Relaxed surfaces of Hf2ZrAs (P42/n)

Miller indices refer to the conventional cell with roughly a = 10.9 Å, c = 5.4 Å. A slab's termination, or an adsorbate's site, needn't be the most stable one. Unless it was free, the lattice is the bulk crystal's, which may come from another functional.

A (110) slab (8 As, 16 Hf and 8 Zr atoms), relaxed in RPBE:
32
Lattice="5.4713 0 0 0 15.5974 0 0 0 21.1978" pbc="T T F"
Zr 2.854 1.369 7.811
As 0.145 1.879 7.812
Hf 4.182 4.188 7.815
Zr 2.617 9.167 7.811
As 5.326 9.678 7.812
Hf 1.289 11.986 7.815
Zr 0.107 6.94 8.142
Zr 5.364 14.739 8.142
As 2.83 6.482 8.436
As 2.641 14.28 8.436
Hf 1.47 4.028 9.11
Hf 4.002 11.827 9.11
Hf 1.386 0.752 10.348
Hf 4.086 8.55 10.348
Hf 4.218 2.426 10.441
Hf 1.254 10.225 10.441
Hf 4.218 5.372 10.757
Hf 1.254 13.171 10.757
Hf 1.386 7.047 10.85
Hf 4.086 14.846 10.85
Hf 1.47 3.771 12.087
Hf 4.002 11.569 12.087
As 2.83 1.317 12.762
As 2.641 9.116 12.762
Zr 0.107 0.859 13.056
Zr 5.364 8.658 13.056
Hf 4.182 3.611 13.383
As 0.145 5.919 13.386
Zr 2.854 6.43 13.387
Hf 1.289 11.41 13.383
As 5.326 13.718 13.386
Zr 2.617 14.229 13.387

A (110) slab with N added as an adsorbate (8 As, 16 Hf, 1 N and 8 Zr atoms), relaxed in RPBE with the first 16 atoms held:
33
Lattice="5.4713 0 0 0 15.5974 0 0 0 21.1978" pbc="T T F"
Zr 2.854 1.369 6.561
As 0.145 1.879 6.562
Hf 4.182 4.188 6.565
Zr 2.617 9.167 6.561
As 5.326 9.678 6.562
Hf 1.289 11.986 6.565
Zr 0.107 6.94 6.892
Zr 5.364 14.739 6.892
As 2.83 6.482 7.186
As 2.641 14.28 7.186
Hf 1.47 4.028 7.86
Hf 4.002 11.827 7.86
Hf 1.386 0.752 9.098
Hf 4.086 8.55 9.098
Hf 4.218 2.426 9.191
Hf 1.254 10.225 9.191
Hf 4.223 5.372 9.51
Hf 1.281 13.166 9.55
Hf 1.375 7.035 9.595
Hf 4.109 14.85 9.582
Hf 1.467 3.774 10.826
Hf 4.082 11.519 10.959
As 2.544 9.049 11.41
As 2.821 1.348 11.5
Zr 0.104 0.884 11.8
Zr 5.319 8.631 11.91
Hf 4.181 3.601 12.136
Zr 2.721 14.309 12.143
As 0.146 5.88 12.154
Zr 2.857 6.398 12.155
As 5.425 13.782 12.155
Hf 1.369 11.421 12.348
N 5.072 10.544 12.581
